Relaxed surfaces of Ti3N4Mo2Pt2 (P-3m1)

Miller indices refer to the conventional cell with roughly a = 2.9 Å, c = 16.8 Å. A slab's termination, or an adsorbate's site, needn't be the most stable one. Unless it was free, the lattice is the bulk crystal's, which may come from another functional.

A (0001) slab (2 Mo, 4 N, 2 Pt and 3 Ti atoms), relaxed in r2SCAN:
11
Lattice="2.9432 0 0 -1.4716 2.5489 0 0 0 28.9419" pbc="T T F"
Pt 0 1.699 7.364
Mo 1.472 0.85 9.526
N 0 0 10.787
Ti 0 1.699 12.004
N 1.472 0.85 13.214
Ti 0 0 14.471
N 0 1.699 15.728
Ti 1.472 0.85 16.938
N 0 0 18.155
Mo 0 1.699 19.416
Pt 1.472 0.85 21.578

A (0001) slab with H added as an adsorbate (1 H, 14 Mo, 28 N, 14 Pt and 21 Ti atoms), relaxed in r2SCAN with the first 42 atoms held:
78
Lattice="-1.4716 7.6467 0 -7.358 2.5489 0 0 0 28.9419" pbc="T T F"
Pt -2.943 1.699 6.114
Pt -7.358 4.248 6.114
Pt -4.415 4.248 6.114
Pt -1.472 4.248 6.114
Pt -5.886 6.797 6.114
Pt -2.943 6.797 6.114
Pt -7.358 9.346 6.114
Mo -1.472 0.85 8.276
Mo -5.886 3.399 8.276
Mo -2.943 3.399 8.276
Mo -7.358 5.947 8.276
Mo -4.415 5.947 8.276
Mo -1.472 5.947 8.276
Mo -5.886 8.496 8.276
N 0 0 9.537
N -4.415 2.549 9.537
N -1.472 2.549 9.537
N -5.886 5.098 9.537
N -2.943 5.098 9.537
N -7.358 7.647 9.537
N -4.415 7.647 9.537
Ti -2.943 1.699 10.754
Ti -7.358 4.248 10.754
Ti -4.415 4.248 10.754
Ti -1.472 4.248 10.754
Ti -5.886 6.797 10.754
Ti -2.943 6.797 10.754
Ti -7.358 9.346 10.754
N -1.472 0.85 11.964
N -5.886 3.399 11.964
N -2.943 3.399 11.964
N -7.358 5.947 11.964
N -4.415 5.947 11.964
N -1.472 5.947 11.964
N -5.886 8.496 11.964
Ti 0 0 13.221
Ti -4.415 2.549 13.221
Ti -1.472 2.549 13.221
Ti -5.886 5.098 13.221
Ti -2.943 5.098 13.221
Ti -7.358 7.647 13.221
Ti -4.415 7.647 13.221
N -2.937 1.697 14.477
N -7.357 4.246 14.478
N -4.42 4.244 14.477
N -1.472 4.254 14.477
N -5.886 6.797 14.475
N -2.942 6.799 14.478
N -7.36 9.346 14.478
Ti -1.458 0.844 15.7
Ti -5.898 3.39 15.7
Ti -2.943 3.399 15.672
Ti -7.365 5.944 15.674
Ti -4.408 5.943 15.674
Ti -1.473 5.962 15.7
Ti -5.886 8.504 15.674
N -1.484 2.537 16.904
N -4.419 2.566 16.904
N -5.887 5.111 16.89
N -2.927 5.093 16.904
N -7.346 7.64 16.89
N -4.427 7.64 16.89
N 0 0 16.98
Mo -2.97 1.679 18.155
Mo -1.44 4.235 18.155
Mo -7.346 4.315 18.178
Mo -4.419 4.282 18.155
Mo -5.886 6.797 18.184
Mo -3.007 6.774 18.178
Mo -7.306 9.302 18.178
Pt -2.943 3.399 20.309
Pt -4.422 5.94 20.346
Pt -7.361 5.958 20.346
Pt -5.876 8.493 20.346
Pt -1.527 0.897 20.357
Pt -5.817 3.423 20.357
Pt -1.485 5.875 20.357
H 0 0 20.908

A (0001) slab with H added as an adsorbate (1 H, 14 Mo, 28 N, 14 Pt and 21 Ti atoms), relaxed in r2SCAN with the first 42 atoms held:
78
Lattice="-1.4716 7.6467 0 -7.358 2.5489 0 0 0 28.9419" pbc="T T F"
Pt -2.943 1.699 6.114
Pt -7.358 4.248 6.114
Pt -4.415 4.248 6.114
Pt -1.472 4.248 6.114
Pt -5.886 6.797 6.114
Pt -2.943 6.797 6.114
Pt -7.358 9.346 6.114
Mo -1.472 0.85 8.276
Mo -5.886 3.399 8.276
Mo -2.943 3.399 8.276
Mo -7.358 5.947 8.276
Mo -4.415 5.947 8.276
Mo -1.472 5.947 8.276
Mo -5.886 8.496 8.276
N 0 0 9.537
N -4.415 2.549 9.537
N -1.472 2.549 9.537
N -5.886 5.098 9.537
N -2.943 5.098 9.537
N -7.358 7.647 9.537
N -4.415 7.647 9.537
Ti -2.943 1.699 10.754
Ti -7.358 4.248 10.754
Ti -4.415 4.248 10.754
Ti -1.472 4.248 10.754
Ti -5.886 6.797 10.754
Ti -2.943 6.797 10.754
Ti -7.358 9.346 10.754
N -1.472 0.85 11.964
N -5.886 3.399 11.964
N -2.943 3.399 11.964
N -7.358 5.947 11.964
N -4.415 5.947 11.964
N -1.472 5.947 11.964
N -5.886 8.496 11.964
Ti 0 0 13.221
Ti -4.415 2.549 13.221
Ti -1.472 2.549 13.221
Ti -5.886 5.098 13.221
Ti -2.943 5.098 13.221
Ti -7.358 7.647 13.221
Ti -4.415 7.647 13.221
N -2.943 1.699 14.474
N -4.419 4.246 14.475
N -7.357 4.253 14.475
N -1.47 4.255 14.48
N -5.883 6.794 14.475
N -2.938 6.792 14.48
N -7.364 9.344 14.48
Ti -1.462 0.843 15.67
Ti -5.899 3.395 15.683
Ti -2.942 3.41 15.67
Ti -4.405 5.938 15.683
Ti -1.472 5.947 15.728
Ti -7.355 5.961 15.683
Ti -5.897 8.492 15.67
N -1.481 2.526 16.879
N -7.356 2.552 16.946
N -4.39 2.553 16.879
N -5.886 5.098 16.893
N -2.947 5.098 16.946
N -7.356 7.643 16.946
N -4.43 7.666 16.879
Mo -2.943 1.699 18.174
Mo -4.44 4.229 18.171
Mo -1.478 4.171 18.172
Mo -7.362 4.28 18.171
Mo -5.857 6.785 18.171
Mo -3.006 6.842 18.172
Mo -7.288 9.378 18.172
Pt -5.895 3.392 20.333
Pt -4.405 5.943 20.333
Pt -1.472 5.947 20.289
Pt -7.359 5.958 20.333
Pt -1.372 0.802 20.375
Pt -2.952 3.509 20.375
Pt -5.977 8.434 20.375
H -2.943 1.699 20.819

A (0001) slab with H added as an adsorbate (1 H, 14 Mo, 28 N, 14 Pt and 21 Ti atoms), relaxed in r2SCAN with the first 42 atoms held:
78
Lattice="-1.4716 7.6467 0 -7.358 2.5489 0 0 0 28.9419" pbc="T T F"
Pt -2.943 1.699 6.114
Pt -7.358 4.248 6.114
Pt -4.415 4.248 6.114
Pt -1.472 4.248 6.114
Pt -5.886 6.797 6.114
Pt -2.943 6.797 6.114
Pt -7.358 9.346 6.114
Mo -1.472 0.85 8.276
Mo -5.886 3.399 8.276
Mo -2.943 3.399 8.276
Mo -7.358 5.947 8.276
Mo -4.415 5.947 8.276
Mo -1.472 5.947 8.276
Mo -5.886 8.496 8.276
N 0 0 9.537
N -4.415 2.549 9.537
N -1.472 2.549 9.537
N -5.886 5.098 9.537
N -2.943 5.098 9.537
N -7.358 7.647 9.537
N -4.415 7.647 9.537
Ti -2.943 1.699 10.754
Ti -7.358 4.248 10.754
Ti -4.415 4.248 10.754
Ti -1.472 4.248 10.754
Ti -5.886 6.797 10.754
Ti -2.943 6.797 10.754
Ti -7.358 9.346 10.754
N -1.472 0.85 11.964
N -5.886 3.399 11.964
N -2.943 3.399 11.964
N -7.358 5.947 11.964
N -4.415 5.947 11.964
N -1.472 5.947 11.964
N -5.886 8.496 11.964
Ti 0 0 13.221
Ti -4.415 2.549 13.221
Ti -1.472 2.549 13.221
Ti -5.886 5.098 13.221
Ti -2.943 5.098 13.221
Ti -7.358 7.647 13.221
Ti -4.415 7.647 13.221
N -2.949 1.71 14.482
N -7.372 4.247 14.464
N -1.472 4.248 14.472
N -4.408 4.261 14.464
N -5.893 6.787 14.482
N -2.931 6.796 14.482
N -7.35 9.334 14.464
Ti -5.886 3.399 15.621
Ti -1.506 0.844 15.693
Ti -2.94 3.415 15.712
Ti -7.374 5.942 15.712
Ti -1.459 5.936 15.712
Ti -4.403 5.98 15.693
Ti -5.864 8.47 15.693
N -4.435 2.546 16.853
N -1.433 2.534 16.92
N -7.351 2.568 16.853
N -5.874 5.082 16.853
N -2.975 5.072 16.92
N -7.364 7.687 16.92
N -4.415 7.647 17.032
Mo -2.947 1.825 18.162
Mo -4.568 4.144 18.223
Mo -7.191 4.168 18.223
Mo -1.472 4.248 18.191
Mo -5.993 6.731 18.162
Mo -2.833 6.738 18.162
Mo -7.372 9.53 18.223
Pt -1.543 0.856 20.268
Pt -2.952 3.471 20.324
Pt -7.417 5.903 20.324
Pt -1.404 5.919 20.324
Pt -4.374 6.006 20.268
Pt -5.856 8.431 20.268
Pt -5.886 3.399 20.451
H -5.886 3.399 22.066

A (0001) slab with OH added as an adsorbate (1 H, 14 Mo, 28 N, 1 O, 14 Pt and 21 Ti atoms), relaxed in r2SCAN with the first 42 atoms held:
79
Lattice="-1.4716 7.6467 0 -7.358 2.5489 0 0 0 28.9419" pbc="T T F"
Pt -2.943 1.699 6.114
Pt -7.358 4.248 6.114
Pt -4.415 4.248 6.114
Pt -1.472 4.248 6.114
Pt -5.886 6.797 6.114
Pt -2.943 6.797 6.114
Pt -7.358 9.346 6.114
Mo -1.472 0.85 8.276
Mo -5.886 3.399 8.276
Mo -2.943 3.399 8.276
Mo -7.358 5.947 8.276
Mo -4.415 5.947 8.276
Mo -1.472 5.947 8.276
Mo -5.886 8.496 8.276
N 0 0 9.537
N -4.415 2.549 9.537
N -1.472 2.549 9.537
N -5.886 5.098 9.537
N -2.943 5.098 9.537
N -7.358 7.647 9.537
N -4.415 7.647 9.537
Ti -2.943 1.699 10.754
Ti -7.358 4.248 10.754
Ti -4.415 4.248 10.754
Ti -1.472 4.248 10.754
Ti -5.886 6.797 10.754
Ti -2.943 6.797 10.754
Ti -7.358 9.346 10.754
N -1.472 0.85 11.964
N -5.886 3.399 11.964
N -2.943 3.399 11.964
N -7.358 5.947 11.964
N -4.415 5.947 11.964
N -1.472 5.947 11.964
N -5.886 8.496 11.964
Ti 0 0 13.221
Ti -4.415 2.549 13.221
Ti -1.472 2.549 13.221
Ti -5.886 5.098 13.221
Ti -2.943 5.098 13.221
Ti -7.358 7.647 13.221
Ti -4.415 7.647 13.221
N -2.944 1.709 14.467
N -7.347 4.241 14.469
N -4.412 4.25 14.485
N -1.469 4.232 14.473
N -5.875 6.812 14.482
N -2.957 6.792 14.46
N -7.366 9.359 14.479
Ti -1.503 5.932 15.645
Ti -1.472 0.853 15.654
Ti -5.849 3.422 15.75
Ti -2.96 3.401 15.739
Ti -7.322 5.925 15.655
Ti -4.426 5.928 15.736
Ti -5.884 8.567 15.693
N -7.369 7.654 16.809
N -1.495 2.547 16.891
N -7.334 2.557 16.869
N -2.895 5.131 16.939
N -4.402 7.629 16.883
N -4.399 2.476 17.034
N -5.95 5.128 16.99
Mo -4.402 4.252 18.043
Mo -7.535 4.193 18.236
Mo -1.363 4.294 18.187
Mo -5.951 6.896 18.171
Mo -2.866 6.884 18.205
Mo -7.476 9.203 18.221
Mo -2.738 1.498 18.316
Pt -2.997 3.349 20.222
Pt -5.778 3.569 20.216
Pt -4.507 6.056 20.241
Pt -7.321 5.956 20.318
Pt -5.972 8.689 20.294
Pt -1.255 0.615 20.426
Pt -1.622 5.746 20.365
O -2.179 7.076 22.152
H -8.745 9.969 22.581

A (0001) slab with OH added as an adsorbate (1 H, 14 Mo, 28 N, 1 O, 14 Pt and 21 Ti atoms), relaxed in r2SCAN with the first 42 atoms held:
79
Lattice="-1.4716 7.6467 0 -7.358 2.5489 0 0 0 28.9419" pbc="T T F"
Pt -2.943 1.699 6.114
Pt -7.358 4.248 6.114
Pt -4.415 4.248 6.114
Pt -1.472 4.248 6.114
Pt -5.886 6.797 6.114
Pt -2.943 6.797 6.114
Pt -7.358 9.346 6.114
Mo -1.472 0.85 8.276
Mo -5.886 3.399 8.276
Mo -2.943 3.399 8.276
Mo -7.358 5.947 8.276
Mo -4.415 5.947 8.276
Mo -1.472 5.947 8.276
Mo -5.886 8.496 8.276
N 0 0 9.537
N -4.415 2.549 9.537
N -1.472 2.549 9.537
N -5.886 5.098 9.537
N -2.943 5.098 9.537
N -7.358 7.647 9.537
N -4.415 7.647 9.537
Ti -2.943 1.699 10.754
Ti -7.358 4.248 10.754
Ti -4.415 4.248 10.754
Ti -1.472 4.248 10.754
Ti -5.886 6.797 10.754
Ti -2.943 6.797 10.754
Ti -7.358 9.346 10.754
N -1.472 0.85 11.964
N -5.886 3.399 11.964
N -2.943 3.399 11.964
N -7.358 5.947 11.964
N -4.415 5.947 11.964
N -1.472 5.947 11.964
N -5.886 8.496 11.964
Ti 0 0 13.221
Ti -4.415 2.549 13.221
Ti -1.472 2.549 13.221
Ti -5.886 5.098 13.221
Ti -2.943 5.098 13.221
Ti -7.358 7.647 13.221
Ti -4.415 7.647 13.221
N -2.941 1.713 14.479
N -7.354 4.241 14.464
N -4.404 4.239 14.479
N -1.485 4.243 14.479
N -5.886 6.797 14.465
N -2.939 6.804 14.464
N -7.366 9.346 14.464
Ti -7.373 5.934 15.641
Ti -4.396 5.941 15.641
Ti -5.89 8.515 15.641
Ti -1.473 0.874 15.68
Ti -5.865 3.388 15.68
Ti -1.491 5.934 15.68
Ti -2.943 3.399 15.786
N -5.906 5.121 16.839
N -4.425 7.618 16.839
N -7.328 7.652 16.839
N 0 0 16.864
N -4.419 2.536 16.997
N -1.458 2.551 16.997
N -2.952 5.108 16.997
Mo -2.889 1.523 18.234
Mo -7.279 4.206 18.179
Mo -4.595 4.29 18.234
Mo -1.346 4.383 18.234
Mo -5.886 6.797 18.15
Mo -2.946 6.886 18.179
Mo -7.434 9.299 18.179
Pt -2.943 3.399 20.236
Pt -1.481 0.894 20.347
Pt -5.843 3.385 20.347
Pt -7.343 5.925 20.327
Pt -1.505 5.917 20.347
Pt -4.403 5.971 20.327
Pt -5.913 8.494 20.327
O 0 0 21.931
H 0 0 22.894

A (0001) slab with OH added as an adsorbate (1 H, 14 Mo, 28 N, 1 O, 14 Pt and 21 Ti atoms), relaxed in r2SCAN with the first 42 atoms held:
79
Lattice="-1.4716 7.6467 0 -7.358 2.5489 0 0 0 28.9419" pbc="T T F"
Pt -2.943 1.699 6.114
Pt -7.358 4.248 6.114
Pt -4.415 4.248 6.114
Pt -1.472 4.248 6.114
Pt -5.886 6.797 6.114
Pt -2.943 6.797 6.114
Pt -7.358 9.346 6.114
Mo -1.472 0.85 8.276
Mo -5.886 3.399 8.276
Mo -2.943 3.399 8.276
Mo -7.358 5.947 8.276
Mo -4.415 5.947 8.276
Mo -1.472 5.947 8.276
Mo -5.886 8.496 8.276
N 0 0 9.537
N -4.415 2.549 9.537
N -1.472 2.549 9.537
N -5.886 5.098 9.537
N -2.943 5.098 9.537
N -7.358 7.647 9.537
N -4.415 7.647 9.537
Ti -2.943 1.699 10.754
Ti -7.358 4.248 10.754
Ti -4.415 4.248 10.754
Ti -1.472 4.248 10.754
Ti -5.886 6.797 10.754
Ti -2.943 6.797 10.754
Ti -7.358 9.346 10.754
N -1.472 0.85 11.964
N -5.886 3.399 11.964
N -2.943 3.399 11.964
N -7.358 5.947 11.964
N -4.415 5.947 11.964
N -1.472 5.947 11.964
N -5.886 8.496 11.964
Ti 0 0 13.221
Ti -4.415 2.549 13.221
Ti -1.472 2.549 13.221
Ti -5.886 5.098 13.221
Ti -2.943 5.098 13.221
Ti -7.358 7.647 13.221
Ti -4.415 7.647 13.221
N -2.96 1.707 14.479
N -4.404 4.242 14.464
N -1.471 4.248 14.486
N -7.359 4.261 14.465
N -5.886 6.778 14.48
N -2.927 6.807 14.48
N -7.368 9.339 14.464
Ti -5.886 3.399 15.645
Ti -1.475 0.903 15.664
Ti -2.921 3.415 15.741
Ti -4.368 5.923 15.662
Ti -1.468 5.92 15.743
Ti -7.383 5.959 15.747
Ti -5.931 8.467 15.665
N -4.416 7.644 16.813
N -4.401 2.561 16.875
N -5.903 5.101 16.876
N -8.823 10.181 16.873
N -1.465 2.487 16.991
N -3.002 5.12 16.989
N -7.308 7.689 16.995
Mo -1.472 4.249 18.056
Mo -3.006 1.59 18.182
Mo -5.765 6.797 18.184
Mo -2.999 6.902 18.175
Mo -7.213 4.095 18.261
Mo -4.619 4.193 18.259
Mo -7.3 9.554 18.261
Pt -2.92 3.434 20.241
Pt -7.406 5.944 20.247
Pt -1.437 5.899 20.236
Pt -1.558 0.989 20.313
Pt -4.236 5.941 20.312
Pt -5.972 8.346 20.311
Pt -5.896 3.436 20.454
O -5.911 3.298 22.448
H -5.965 4.167 22.86

A (0001) slab (14 Mo, 28 N, 14 Pt and 21 Ti atoms), relaxed in r2SCAN with the first 42 atoms held:
77
Lattice="-1.4716 7.6467 0 -7.358 2.5489 0 0 0 28.9419" pbc="T T F"
Pt -2.943 1.699 6.114
Pt -7.358 4.248 6.114
Pt -4.415 4.248 6.114
Pt -1.472 4.248 6.114
Pt -5.886 6.797 6.114
Pt -2.943 6.797 6.114
Pt -7.358 9.346 6.114
Mo -1.472 0.85 8.276
Mo -5.886 3.399 8.276
Mo -2.943 3.399 8.276
Mo -7.358 5.947 8.276
Mo -4.415 5.947 8.276
Mo -1.472 5.947 8.276
Mo -5.886 8.496 8.276
N 0 0 9.537
N -4.415 2.549 9.537
N -1.472 2.549 9.537
N -5.886 5.098 9.537
N -2.943 5.098 9.537
N -7.358 7.647 9.537
N -4.415 7.647 9.537
Ti -2.943 1.699 10.754
Ti -7.358 4.248 10.754
Ti -4.415 4.248 10.754
Ti -1.472 4.248 10.754
Ti -5.886 6.797 10.754
Ti -2.943 6.797 10.754
Ti -7.358 9.346 10.754
N -1.472 0.85 11.964
N -5.886 3.399 11.964
N -2.943 3.399 11.964
N -7.358 5.947 11.964
N -4.415 5.947 11.964
N -1.472 5.947 11.964
N -5.886 8.496 11.964
Ti 0 0 13.221
Ti -4.415 2.549 13.221
Ti -1.472 2.549 13.221
Ti -5.886 5.098 13.221
Ti -2.943 5.098 13.221
Ti -7.358 7.647 13.221
Ti -4.415 7.647 13.221
N -2.942 1.713 14.47
N -7.346 4.241 14.47
N -4.415 4.248 14.483
N -1.472 4.236 14.479
N -5.875 6.804 14.478
N -2.956 6.791 14.471
N -7.37 9.352 14.478
Ti -1.472 0.85 15.649
Ti -5.858 3.408 15.73
Ti -2.967 3.417 15.73
Ti -7.327 5.928 15.662
Ti -4.42 5.917 15.731
Ti -1.505 5.93 15.666
Ti -5.884 8.535 15.662
N -7.357 7.647 16.824
N -7.341 2.562 16.874
N -1.492 2.558 16.875
N -4.412 7.625 16.874
N -4.401 2.485 16.992
N -5.949 5.117 16.989
N -2.895 5.141 16.992
Mo -4.416 4.249 18.067
Mo -2.851 1.58 18.218
Mo -7.505 4.228 18.217
Mo -1.352 4.236 18.185
Mo -5.935 6.901 18.183
Mo -2.887 6.935 18.218
Mo -7.427 9.25 18.184
Pt -5.867 3.417 20.261
Pt -2.967 3.405 20.259
Pt -7.261 5.929 20.325
Pt -4.407 5.927 20.262
Pt -1.536 5.874 20.324
Pt -5.918 8.589 20.324
Pt -1.468 0.851 20.404

A (0001) slab with H added as an adsorbate (1 H, 14 Mo, 28 N, 14 Pt and 21 Ti atoms), relaxed in r2SCAN with the first 42 atoms held:
78
Lattice="-1.4716 7.6467 0 -7.358 2.5489 0 0 0 28.9419" pbc="T T F"
Pt -2.943 1.699 6.114
Pt -7.358 4.248 6.114
Pt -4.415 4.248 6.114
Pt -1.472 4.248 6.114
Pt -5.886 6.797 6.114
Pt -2.943 6.797 6.114
Pt -7.358 9.346 6.114
Mo -1.472 0.85 8.276
Mo -5.886 3.399 8.276
Mo -2.943 3.399 8.276
Mo -7.358 5.947 8.276
Mo -4.415 5.947 8.276
Mo -1.472 5.947 8.276
Mo -5.886 8.496 8.276
N 0 0 9.537
N -4.415 2.549 9.537
N -1.472 2.549 9.537
N -5.886 5.098 9.537
N -2.943 5.098 9.537
N -7.358 7.647 9.537
N -4.415 7.647 9.537
Ti -2.943 1.699 10.754
Ti -7.358 4.248 10.754
Ti -4.415 4.248 10.754
Ti -1.472 4.248 10.754
Ti -5.886 6.797 10.754
Ti -2.943 6.797 10.754
Ti -7.358 9.346 10.754
N -1.472 0.85 11.964
N -5.886 3.399 11.964
N -2.943 3.399 11.964
N -7.358 5.947 11.964
N -4.415 5.947 11.964
N -1.472 5.947 11.964
N -5.886 8.496 11.964
Ti 0 0 13.221
Ti -4.415 2.549 13.221
Ti -1.472 2.549 13.221
Ti -5.886 5.098 13.221
Ti -2.943 5.098 13.221
Ti -7.358 7.647 13.221
Ti -4.415 7.647 13.221
N -2.943 1.708 14.473
N -7.35 4.243 14.474
N -4.414 4.248 14.482
N -1.472 4.24 14.478
N -5.88 6.803 14.477
N -2.951 6.791 14.473
N -7.364 9.353 14.479
Ti -1.469 0.845 15.653
Ti -5.867 3.411 15.722
Ti -2.96 3.407 15.711
Ti -7.335 5.934 15.671
Ti -4.43 5.932 15.706
Ti -1.483 5.94 15.666
Ti -5.885 8.522 15.671
N -7.349 2.556 16.885
N -1.485 2.562 16.881
N -2.916 5.132 16.932
N -7.363 7.635 16.86
N -4.409 7.638 16.875
N -4.408 2.509 16.972
N -5.924 5.099 16.983
Mo -4.376 4.255 18.125
Mo -2.873 1.626 18.194
Mo -7.485 4.226 18.199
Mo -1.43 4.253 18.17
Mo -5.9 6.863 18.166
Mo -2.911 6.873 18.188
Mo -7.413 9.267 18.178
Pt -3.036 3.346 20.345
Pt -5.874 3.397 20.286
Pt -4.413 5.926 20.297
Pt -5.906 8.525 20.326
Pt -1.482 0.847 20.381
Pt -7.222 5.882 20.358
Pt -1.494 6.038 20.379
H -1.461 4.217 20.777

A (0001) slab with H added as an adsorbate (1 H, 14 Mo, 28 N, 14 Pt and 21 Ti atoms), relaxed in r2SCAN with the first 42 atoms held:
78
Lattice="-1.4716 7.6467 0 -7.358 2.5489 0 0 0 28.9419" pbc="T T F"
Pt -2.943 1.699 6.114
Pt -7.358 4.248 6.114
Pt -4.415 4.248 6.114
Pt -1.472 4.248 6.114
Pt -5.886 6.797 6.114
Pt -2.943 6.797 6.114
Pt -7.358 9.346 6.114
Mo -1.472 0.85 8.276
Mo -5.886 3.399 8.276
Mo -2.943 3.399 8.276
Mo -7.358 5.947 8.276
Mo -4.415 5.947 8.276
Mo -1.472 5.947 8.276
Mo -5.886 8.496 8.276
N 0 0 9.537
N -4.415 2.549 9.537
N -1.472 2.549 9.537
N -5.886 5.098 9.537
N -2.943 5.098 9.537
N -7.358 7.647 9.537
N -4.415 7.647 9.537
Ti -2.943 1.699 10.754
Ti -7.358 4.248 10.754
Ti -4.415 4.248 10.754
Ti -1.472 4.248 10.754
Ti -5.886 6.797 10.754
Ti -2.943 6.797 10.754
Ti -7.358 9.346 10.754
N -1.472 0.85 11.964
N -5.886 3.399 11.964
N -2.943 3.399 11.964
N -7.358 5.947 11.964
N -4.415 5.947 11.964
N -1.472 5.947 11.964
N -5.886 8.496 11.964
Ti 0 0 13.221
Ti -4.415 2.549 13.221
Ti -1.472 2.549 13.221
Ti -5.886 5.098 13.221
Ti -2.943 5.098 13.221
Ti -7.358 7.647 13.221
Ti -4.415 7.647 13.221
N -2.945 1.711 14.471
N -7.347 4.243 14.471
N -4.415 4.248 14.483
N -1.472 4.237 14.479
N -5.877 6.803 14.479
N -2.953 6.79 14.471
N -7.368 9.351 14.479
Ti -1.473 0.85 15.641
Ti -5.863 3.407 15.724
Ti -2.964 3.413 15.725
Ti -7.332 5.934 15.668
Ti -4.419 5.923 15.724
Ti -1.498 5.93 15.671
Ti -5.888 8.527 15.671
N -7.342 2.562 16.872
N -1.49 2.558 16.874
N -7.358 7.647 16.853
N -4.412 7.625 16.875
N -4.402 2.493 16.986
N -5.941 5.114 16.977
N -2.902 5.135 16.981
Mo -4.417 4.251 18.088
Mo -2.855 1.582 18.203
Mo -7.496 4.234 18.2
Mo -1.384 4.234 18.185
Mo -5.919 6.873 18.182
Mo -2.883 6.926 18.202
Mo -7.417 9.278 18.184
Pt -5.879 3.438 20.272
Pt -2.983 3.377 20.269
Pt -4.379 5.933 20.271
Pt -1.467 0.852 20.389
Pt -1.609 5.839 20.364
Pt -7.199 5.877 20.364
Pt -5.901 8.663 20.36
H -7.356 7.646 20.951
